Relaxed point defects in Cu2ZnGeTe4 (I-4)

Each is one defect in a periodic cell, named by the atoms that it adds and removes. Nearby atoms may have rearranged, and its site needn't be the most stable one. Unless it was free, the lattice is the bulk crystal's, which may come from another functional.

One interstitial F atom (Cu12FGe6Te24Zn6, charge +1), loosely relaxed in r2SCAN:
49
Lattice="3.011 -9.0331 -5.9976 3.011 9.0331 -5.9976 9.0331 -3.011 5.9976" pbc="T T T"
Cu 5.998 -3.07 -8.951
Ge 9.109 -0.156 -8.916
Cu 6.01 3.135 -8.821
Te 7.49 -1.611 -7.45
Te 4.511 1.564 -7.475
Te 4.477 -4.487 -7.439
Zn 6.207 -5.891 -6.069
Cu 3.012 -3 -5.981
Cu 9.083 -2.973 -6.012
Zn 6.004 0.006 -5.981
Cu 8.989 3.01 -6.002
Zn 5.875 6.081 -5.981
F 3.525 -7.732 -5.47
Te 13.606 -4.562 -4.499
Te 7.685 -4.433 -4.462
Te 4.458 -1.519 -4.497
Te 10.488 -1.483 -4.516
Te 7.582 1.504 -4.51
Te 4.418 4.492 -4.497
Te 4.868 -7.12 -4.083
Cu 8.937 5.939 -3.128
Cu 9.082 -6.011 -2.975
Ge 6.042 -2.969 -2.972
Ge 12.06 -3.007 -3.027
Cu 3.005 0.002 -3.008
Cu 9.034 0.002 -2.999
Ge 6.017 3.002 -3.012
Ge 12.022 2.964 -3.042
Te 10.328 -10.558 -1.666
Te 1.435 -1.446 -1.563
Te 7.481 -7.431 -1.507
Te 10.57 -4.558 -1.474
Te 7.538 -1.415 -1.468
Te 4.527 1.425 -1.496
Te 10.537 1.431 -1.491
Te 7.508 4.569 -1.5
Te 4.521 -4.443 -1.376
Cu 11.564 5.723 -0.422
Zn 9.043 -9.006 0.01
Zn 9.032 -3.01 -0.012
Cu 6.04 0.019 0.001
Cu 12.032 -0.004 -0.012
Zn 9.014 2.99 -0.016
Te 7.47 -4.562 1.436
Te 4.549 -1.513 1.392
Te 10.636 -7.547 1.48
Te 10.6 -1.51 1.475
Te 7.464 1.496 1.496
Ge 9.024 -0.036 2.983

One interstitial F atom (Cu12FGe6Te24Zn6, atomic moments summing to 0.7 μB), loosely relaxed in r2SCAN:
49
Lattice="3.011 -9.0331 -5.9976 3.011 9.0331 -5.9976 9.0331 -3.011 5.9976" pbc="T T T"
Cu 6.033 -2.973 -8.999
Cu 5.805 3.094 -8.856
Te 4.476 -4.403 -7.514
Te 7.526 -1.526 -7.485
Te 4.429 1.556 -7.407
Zn 6.073 -5.854 -6.042
Cu 9.07 -2.937 -6.025
Zn 6.005 -0.003 -5.982
Zn 12.06 -0.033 -5.989
Cu 9.015 3.002 -5.995
Zn 5.936 6.047 -6.024
F 4.62 -8.694 -5.55
Te 13.599 -4.486 -4.509
Te 7.668 -4.413 -4.508
Te 4.435 -1.505 -4.498
Te 10.466 -1.474 -4.49
Te 7.55 1.531 -4.504
Te 4.417 4.518 -4.511
Te 4.721 -7.023 -4.082
Ge 11.979 2.955 -3.09
Cu 8.95 6.029 -3.069
Ge 6.07 -8.991 -2.956
Cu 9.017 -6.006 -2.974
Ge 6.024 -2.992 -3.005
Ge 12.014 -3 -2.998
Cu 2.96 0.01 -3.017
Cu 8.994 0.019 -2.994
Ge 5.967 3.011 -2.985
Te 10.466 -10.601 -1.552
Te 1.434 -1.55 -1.636
Te 4.511 -4.562 -1.47
Te 10.521 -4.559 -1.472
Te 7.485 -1.411 -1.479
Te 4.437 1.455 -1.468
Te 10.494 1.461 -1.493
Te 7.491 4.596 -1.5
Te 7.565 -7.464 -1.414
Cu 11.803 5.824 -0.266
Cu 12.035 -6.001 0.003
Zn 8.994 -2.993 -0.011
Cu 5.975 0.029 -0.006
Cu 11.969 0.041 0.021
Zn 8.998 3.04 0.006
Te 10.588 -7.536 1.443
Te 4.523 -1.492 1.428
Te 7.413 -4.509 1.459
Te 10.546 -1.479 1.487
Te 7.423 1.521 1.479
Ge 8.987 0.015 2.989
